Relaxed crystal structures

ScMo2O6 (P42/mnm), no spin, relaxed in r2SCAN:
{"group": "P4_2/mnm", "cell": {"a": 4.807, "c": 8.773}, "sites": [["Sc", "2a", 0, 0, 0], ["Mo", "4e", 0, 0, 0.346], ["O", "4f", 0.2916, 0.2916, 0], ["O", "8j", 0.2866, 0.2866, 0.3221]]}
